Relaxed surfaces of SrPtBi2 (P4/nmm)

Miller indices refer to the conventional cell with roughly a = 4.7 Å, c = 10.3 Å. A slab's termination, or an adsorbate's site, needn't be the most stable one. Unless it was free, the lattice is the bulk crystal's, which may come from another functional.

A (001) slab (4 Bi, 2 Pt and 2 Sr atoms), relaxed in RPBE with the first 5 atoms held:
8
Lattice="4.872 0 0 0 4.872 0 0 0 22.9529" pbc="T T F"
Sr 1.218 1.218 6.689
Bi 3.654 3.654 7.371
Pt 3.654 1.218 8.886
Pt 1.218 3.654 8.886
Bi 1.218 1.218 10.332
Sr 3.654 3.654 11.216
Bi 3.654 1.218 13.948
Bi 1.218 3.654 13.948

A (001) slab with H added as an adsorbate (8 Bi, 1 H, 4 Pt and 4 Sr atoms), relaxed in RPBE with the first 8 atoms held:
17
Lattice="4.872 4.872 0 -4.872 4.872 0 0 0 22.9529" pbc="T T F"
Bi -1.218 1.218 6.41
Bi -3.654 3.654 6.41
Bi 1.218 3.654 6.41
Bi -1.218 6.09 6.41
Sr -1.218 3.654 9.131
Sr 3.654 3.654 9.131
Bi 1.218 1.218 10.121
Bi 1.218 6.09 10.121
Pt -1.218 1.218 11.546
Pt -1.218 6.09 11.588
Pt -3.654 3.654 11.658
Pt 1.218 3.654 11.658
Bi -1.218 3.763 13.055
Bi -1.218 8.417 13.055
Sr 0.92 1.218 13.923
Sr 1.516 6.09 13.923
H -1.218 1.218 15.209

A (001) slab with H added as an adsorbate (8 Bi, 1 H, 4 Pt and 4 Sr atoms), relaxed in RPBE with the first 8 atoms held:
17
Lattice="4.872 4.872 0 -4.872 4.872 0 0 0 22.9529" pbc="T T F"
Bi -1.218 1.218 6.41
Bi -3.654 3.654 6.41
Bi 1.218 3.654 6.41
Bi -1.218 6.09 6.41
Sr -1.218 3.654 9.131
Sr 3.654 3.654 9.131
Bi 1.218 1.218 10.121
Bi 1.218 6.09 10.121
Pt -1.23 1.572 11.601
Pt -3.3 3.642 11.601
Pt 0.867 3.644 11.61
Pt -1.228 5.739 11.61
Bi 3.674 3.674 12.576
Bi -1.181 3.691 13.672
Sr 1.267 6.139 13.732
Sr 1.146 1.146 13.788
H 4.37 4.37 14.729

A (001) slab with H added as an adsorbate (8 Bi, 1 H, 4 Pt and 4 Sr atoms), relaxed in RPBE with the first 8 atoms held:
17
Lattice="4.872 4.872 0 -4.872 4.872 0 0 0 22.9529" pbc="T T F"
Bi -1.218 1.218 6.41
Bi -3.654 3.654 6.41
Bi 1.218 3.654 6.41
Bi -1.218 6.09 6.41
Sr -1.218 3.654 9.131
Sr 3.654 3.654 9.131
Bi 1.218 1.218 10.121
Bi 1.218 6.09 10.121
Pt -3.654 3.654 11.517
Pt -1.218 1.218 11.671
Pt -1.218 6.09 11.671
Pt 1.218 3.654 11.796
Bi -1.37 3.654 13.112
Bi -1.066 8.526 13.112
H 1.218 3.654 13.503
Sr -3.654 6.086 13.831
Sr 1.218 6.094 13.831

A (001) slab (8 Bi, 4 Pt and 4 Sr atoms), relaxed in RPBE with the first 8 atoms held:
16
Lattice="4.872 4.872 0 -4.872 4.872 0 0 0 22.9529" pbc="T T F"
Bi -1.218 1.218 6.41
Bi -3.654 3.654 6.41
Bi 1.218 3.654 6.41
Bi -1.218 6.09 6.41
Sr -1.218 3.654 9.131
Sr 3.654 3.654 9.131
Bi 1.218 1.218 10.121
Bi 1.218 6.09 10.121
Pt -1.218 1.593 11.608
Pt -3.279 3.654 11.608
Pt 0.846 3.654 11.611
Pt -1.218 5.718 11.611
Bi 3.653 3.653 12.547
Sr 1.216 1.216 13.691
Bi -1.215 3.657 13.732
Sr 1.221 6.093 13.692
